Relaxed structures: P21/c MoO2(100) on Fm-3m Mg2Si(110)

4 cells of MoO2(100) on 4 of Mg2Si(110), with [011] along [1-1-2]; the film is strained by +4.2% and −1.1% in the plane and −1.0% along its normal. The learned potential PET-MAD placed the film on the substrate, for up to three pairs of terminations. DFT then relaxed up to 6 Å on each side of the interface, with the rest of the substrate held and the rest of the film rigid, and the same atoms of each slab alone.

The interface (80 Mg, 48 Mo, 96 O and 40 Si atoms), relaxed in r2SCAN+rVV10:
264
Lattice="4.4702 6.3218 0 -13.4105 6.3218 0 0 0 48" pbc="T T F"
Si -2.237 3.16 6.556
Si 2.233 3.16 6.556
Si -6.707 9.482 6.556
Si -2.237 9.482 6.556
Mg -0.001 1.705 6.671
Mg -8.941 4.61 6.676
Mg -4.471 4.61 6.676
Mg -0.001 4.61 6.676
Mg -8.941 8.026 6.671
Mg -4.471 8.026 6.671
Mg -0.001 8.026 6.671
Mg -8.941 10.932 6.676
Si 0.001 0.001 8.772
Mg -2.234 1.607 8.793
Mg -6.704 4.716 8.794
Mg -2.233 4.716 8.794
Mg 2.237 4.716 8.794
Si -8.939 6.322 8.772
Si -4.469 6.322 8.772
Si 0.001 6.322 8.772
Mg -11.174 7.929 8.793
Mg -6.704 7.929 8.793
Mg -2.234 7.929 8.793
Mg -6.704 11.038 8.794
Mg 0 1.58 11.046
Si -6.705 3.161 11.046
Si -2.235 3.161 11.046
Si 2.235 3.161 11.046
Mg -8.94 4.741 11.046
Mg -4.47 4.741 11.046
Mg 0 4.741 11.046
Mg -8.94 7.902 11.046
Mg -4.47 7.902 11.046
Mg 0 7.902 11.046
Si -6.705 9.483 11.046
Mg -8.94 11.063 11.046
Si 0 0 13.281
Mg -2.235 1.58 13.281
Mg -6.705 4.741 13.281
Mg -2.235 4.741 13.281
Mg 2.235 4.741 13.281
Si -8.94 6.322 13.281
Si -4.47 6.322 13.281
Si 0 6.322 13.281
Mg -11.175 7.902 13.281
Mg -6.705 7.902 13.281
Mg -2.235 7.902 13.281
Mg -6.705 11.063 13.281
Mg 0 1.58 15.516
Si -6.705 3.161 15.516
Si -2.235 3.161 15.516
Si 2.235 3.161 15.516
Mg -8.94 4.741 15.516
Mg -4.47 4.741 15.516
Mg 0 4.741 15.516
Mg -8.94 7.902 15.516
Mg -4.47 7.902 15.516
Mg 0 7.902 15.516
Si -6.705 9.483 15.516
Mg -8.94 11.063 15.516
Si 0 0 17.751
Mg -2.235 1.58 17.751
Mg -6.705 4.741 17.751
Mg -2.235 4.741 17.751
Mg 2.235 4.741 17.751
Si -8.94 6.322 17.751
Si -4.47 6.322 17.751
Si 0 6.322 17.751
Mg -11.175 7.902 17.751
Mg -6.705 7.902 17.751
Mg -2.235 7.902 17.751
Mg -6.705 11.063 17.751
Mg 0 1.58 19.986
Si -6.705 3.161 19.986
Si -2.235 3.161 19.986
Si 2.235 3.161 19.986
Mg -8.94 4.741 19.986
Mg -4.47 4.741 19.986
Mg 0 4.741 19.986
Mg -8.94 7.902 19.986
Mg -4.47 7.902 19.986
Mg 0 7.902 19.986
Si -6.705 9.483 19.986
Mg -8.94 11.063 19.986
Si -4.431 6.316 22.146
Si 0.037 0.059 22.204
Mg -6.717 4.739 22.212
Mg -2.167 4.712 22.214
Si -8.979 6.283 22.212
Mg -6.755 7.865 22.232
Mg -2.198 7.888 22.212
Mg -11.165 7.956 22.194
Mg -6.698 11.019 22.186
Mg -2.204 1.572 22.263
Mg 2.24 4.771 22.253
Si 0.013 6.311 22.264
Mg -4.441 4.776 24.24
Mg -4.512 7.931 24.342
Mg -8.773 11.041 24.262
Mg -9.01 4.618 24.396
Mg -9.13 7.883 24.412
Mg -0.012 7.922 24.471
Si -6.785 9.347 24.453
Si -2.209 9.433 24.454
Mg 0.223 1.547 24.579
Si -2.174 3.043 24.585
Si 2.311 3.37 24.596
Mg 0 4.762 24.609
Mg -6.002 4.515 26.52
Mg -2.602 4.897 26.53
Si -9.618 6.076 26.452
Si -4.641 6.605 26.515
Si -12.03 6.005 26.56
Mg -7.171 7.481 26.553
Mg -2.438 1.357 26.806
Si -0.368 6.457 26.847
Mg 3.444 4.876 26.887
Mg -11.029 8.6 27.206
Mg -5.644 9.982 27.246
Mg -2.547 8.291 27.413
O -12.248 7.098 27.977
O 2.792 6.313 28.075
O -6.765 8.577 28.135
O -5.828 3.531 28.181
O 0.07 5.434 28.175
O -4.037 9.359 28.28
O -2.843 4.502 28.401
O -9.632 8.028 28.502
Mo -0.448 1.435 29.138
Mo 1.748 4.634 29.092
Mo -10.472 6.318 29.089
Mo -5.036 7.684 29.102
Mo -3.896 3.024 29.153
Mo -7.257 4.52 29.233
Mo -1.628 6.051 29.164
Mo -8.31 9.371 29.182
O 0.748 3.014 29.539
O -7.035 10.939 29.548
O -6.043 6.082 29.599
O -3.227 7.048 29.603
O -0.47 7.685 29.646
O -2.132 2.28 29.666
O -8.784 5.553 29.666
O -9.872 10.381 29.66
O -0.662 0.321 30.686
O -4.56 3.966 30.702
O 1.044 5.636 30.735
O -11.226 7.198 30.694
O -8.456 8.247 30.738
O -5.656 8.737 30.663
O -1.783 4.96 30.767
O -2.927 9.721 30.753
Mo 0.612 1.868 31.284
Mo -2.772 3.261 31.299
Mo -6.133 4.967 31.317
Mo 2.83 4.96 31.27
Mo -9.45 6.522 31.295
Mo -0.555 6.531 31.292
Mo -3.902 8.013 31.261
Mo -7.196 9.793 31.278
O -0.911 2.872 32.04
O 1.975 3.251 31.992
O -7.614 6.058 32.046
O -4.745 6.351 31.987
O 0.824 7.952 32.024
O -8.72 10.835 32.034
O -5.816 11.16 31.991
O -2.058 7.6 32.05
O -4.101 9.067 33.039
O -5.869 4.026 33.096
O -2.979 4.328 33.054
O -0.278 5.607 33.105
O 2.625 5.951 33.057
O -12.569 7.205 33.066
O -9.67 7.524 33.052
O -6.98 8.79 33.075
Mo -1.101 3.934 33.828
Mo -4.431 5.426 33.829
Mo 1.157 7.007 33.829
Mo -7.806 7.095 33.828
Mo -11.136 8.587 33.829
Mo -2.219 8.676 33.828
Mo -5.549 10.168 33.829
Mo -8.924 11.837 33.828
O -2.037 2.188 34.378
O 0.692 3.287 34.377
O -8.742 5.349 34.378
O -6.013 6.448 34.377
O -3.154 6.93 34.378
O -0.426 8.028 34.377
O -9.859 10.09 34.378
O -7.131 11.189 34.377
O -4.623 4.319 35.465
O -1.768 4.793 35.465
O 0.964 5.899 35.465
O 3.82 6.374 35.465
O -11.329 7.479 35.465
O -8.473 7.954 35.465
O -5.741 9.06 35.465
O -2.885 9.535 35.465
Mo -2.229 1.081 36.011
Mo -8.934 4.242 36.011
Mo 0.026 4.155 36.01
Mo -3.346 5.822 36.011
Mo -6.679 7.316 36.01
Mo -1.092 8.896 36.01
Mo -10.052 8.983 36.011
Mo -7.797 12.057 36.01
O -3.694 2.166 36.809
O -0.794 2.472 36.765
O 1.894 3.746 36.809
O -10.399 5.327 36.809
O -7.5 5.633 36.765
O -4.811 6.907 36.809
O -1.912 7.214 36.765
O -8.617 10.374 36.765
O -5.733 3.63 37.797
O -3.037 4.855 37.849
O -0.145 5.211 37.797
O 2.551 6.436 37.849
O -12.438 6.791 37.797
O -9.742 8.016 37.849
O -6.851 8.371 37.797
O -4.154 9.597 37.849
Mo -0.505 1.481 38.569
Mo -3.885 3.23 38.558
Mo -7.211 4.642 38.569
Mo 1.702 4.811 38.558
Mo -1.623 6.222 38.569
Mo -10.591 6.391 38.558
Mo -5.003 7.972 38.558
Mo -8.328 9.383 38.569
O -2.093 2.523 39.116
O 0.733 3.058 39.102
O -8.799 5.684 39.116
O -5.972 6.219 39.102
O -3.211 7.265 39.116
O -0.384 7.799 39.102
O -9.916 10.425 39.116
O -7.09 10.96 39.102
O -0.617 0.408 40.25
O -7.323 3.569 40.25
O -4.5 4.131 40.256
O -1.735 5.149 40.25
O 1.087 5.711 40.256
O -11.206 7.292 40.256
O -8.44 8.31 40.25
O -5.618 8.872 40.256
Mo 0.568 2.068 40.708
Mo -2.733 3.287 40.733
Mo 2.855 4.868 40.733
Mo -6.137 5.229 40.708
Mo -9.438 6.448 40.733
Mo -0.549 6.809 40.708
Mo -3.85 8.029 40.733
Mo -7.255 9.97 40.708
O -3.699 1.843 41.405
O 1.889 3.423 41.405
O -10.404 5.004 41.405
O -4.816 6.584 41.405
O -0.955 2.813 41.481
O -7.66 5.974 41.481
O -2.073 7.555 41.481
O -8.778 10.716 41.481

The strained slab of P21/c MoO2(100) alone (48 Mo and 96 O atoms), relaxed in r2SCAN+rVV10:
144
Lattice="4.4702 6.3218 0 -13.4105 6.3218 0 0 0 26.88" pbc="T T F"
O -5.699 3.647 6.9
O -0.111 5.227 6.899
O -12.404 6.808 6.899
O -6.816 8.389 6.9
O -2.971 4.644 6.972
O 2.617 6.225 6.972
O -9.676 7.805 6.972
O -4.089 9.386 6.972
Mo -0.465 1.269 7.689
Mo -3.875 3.19 7.652
Mo -7.171 4.43 7.689
Mo 1.713 4.771 7.652
Mo -1.583 6.01 7.689
Mo -10.58 6.351 7.652
Mo -4.992 7.932 7.652
Mo -8.288 9.171 7.689
O -2.117 2.367 8.115
O 0.7 2.905 8.119
O -8.822 5.527 8.115
O -6.005 6.065 8.119
O -3.234 7.108 8.115
O -0.419 7.647 8.12
O -9.94 10.268 8.115
O -7.121 10.806 8.119
O -4.54 3.957 9.258
O -1.777 5.009 9.284
O 1.047 5.537 9.258
O 3.81 6.589 9.284
O -11.246 7.118 9.258
O -8.483 8.169 9.284
O -5.658 8.699 9.258
O -2.895 9.75 9.284
Mo 0.583 1.834 9.805
Mo -2.746 3.252 9.811
Mo 2.842 4.833 9.811
Mo -6.123 4.995 9.805
Mo -9.451 6.413 9.811
Mo -0.535 6.575 9.805
Mo -3.864 7.993 9.811
Mo -7.24 9.736 9.805
O 1.987 3.196 10.516
O -4.718 6.357 10.516
O 0.87 7.938 10.516
O -5.835 11.098 10.516
O -0.909 2.857 10.567
O -7.614 6.018 10.567
O -2.026 7.599 10.566
O -8.732 10.759 10.567
O -5.843 4.016 11.617
O -2.948 4.31 11.572
O -0.255 5.597 11.616
O 2.64 5.89 11.572
O -12.548 7.177 11.617
O -9.653 7.471 11.572
O -6.96 8.758 11.617
O -4.065 9.052 11.572
Mo -1.074 3.911 12.347
Mo -4.404 5.403 12.348
Mo 1.183 6.983 12.348
Mo -7.78 7.072 12.347
Mo -11.11 8.564 12.348
Mo -2.192 8.652 12.347
Mo -5.522 10.144 12.348
Mo -8.897 11.813 12.347
O -2.01 2.165 12.896
O 0.719 3.264 12.895
O -8.715 5.326 12.896
O -5.987 6.425 12.895
O -3.127 6.906 12.896
O -0.399 8.005 12.895
O -9.833 10.067 12.896
O -7.104 11.166 12.895
O -4.597 4.295 13.983
O -1.741 4.77 13.984
O 0.991 5.876 13.983
O 3.847 6.35 13.984
O -11.302 7.456 13.983
O -8.446 7.931 13.984
O -5.714 9.036 13.983
O -2.859 9.511 13.984
Mo -2.202 1.057 14.53
Mo 0.053 4.131 14.529
Mo -8.908 4.218 14.53
Mo -3.32 5.799 14.53
Mo -6.653 7.292 14.529
Mo -1.065 8.872 14.529
Mo -10.025 8.96 14.53
Mo -7.77 12.033 14.529
O -3.667 2.142 15.327
O -0.767 2.449 15.284
O 1.921 3.723 15.327
O -10.373 5.303 15.327
O -7.473 5.61 15.284
O -4.785 6.884 15.327
O -1.885 7.19 15.284
O -8.59 10.351 15.284
O -5.707 3.607 16.316
O -0.119 5.187 16.316
O -12.412 6.768 16.316
O -6.824 8.348 16.316
O -3.01 4.832 16.368
O 2.578 6.412 16.368
O -9.715 7.993 16.368
O -4.128 9.573 16.368
Mo -0.479 1.457 17.088
Mo -3.859 3.207 17.076
Mo -7.184 4.618 17.088
Mo 1.729 4.787 17.076
Mo -1.596 6.199 17.088
Mo -10.564 6.368 17.076
Mo -4.976 7.948 17.076
Mo -8.301 9.36 17.088
O -2.067 2.5 17.635
O 0.76 3.034 17.621
O -8.772 5.66 17.635
O -5.945 6.195 17.621
O -3.184 7.241 17.635
O -0.358 7.775 17.621
O -9.889 10.402 17.635
O -7.063 10.936 17.621
O -0.591 0.384 18.769
O -7.296 3.545 18.769
O -4.474 4.107 18.775
O -1.708 5.126 18.769
O 1.114 5.688 18.775
O -11.179 7.268 18.775
O -8.414 8.286 18.769
O -5.591 8.849 18.775
Mo 0.595 2.044 19.227
Mo -6.11 5.205 19.227
Mo -0.523 6.785 19.227
Mo -7.228 9.946 19.227
Mo -2.706 3.264 19.251
Mo 2.882 4.844 19.251
Mo -9.411 6.425 19.251
Mo -3.824 8.005 19.251
O -3.672 1.819 19.924
O 1.916 3.4 19.924
O -10.377 4.98 19.924
O -4.79 6.561 19.924
O -0.928 2.79 20
O -7.634 5.951 20
O -2.046 7.531 20
O -8.751 10.692 20
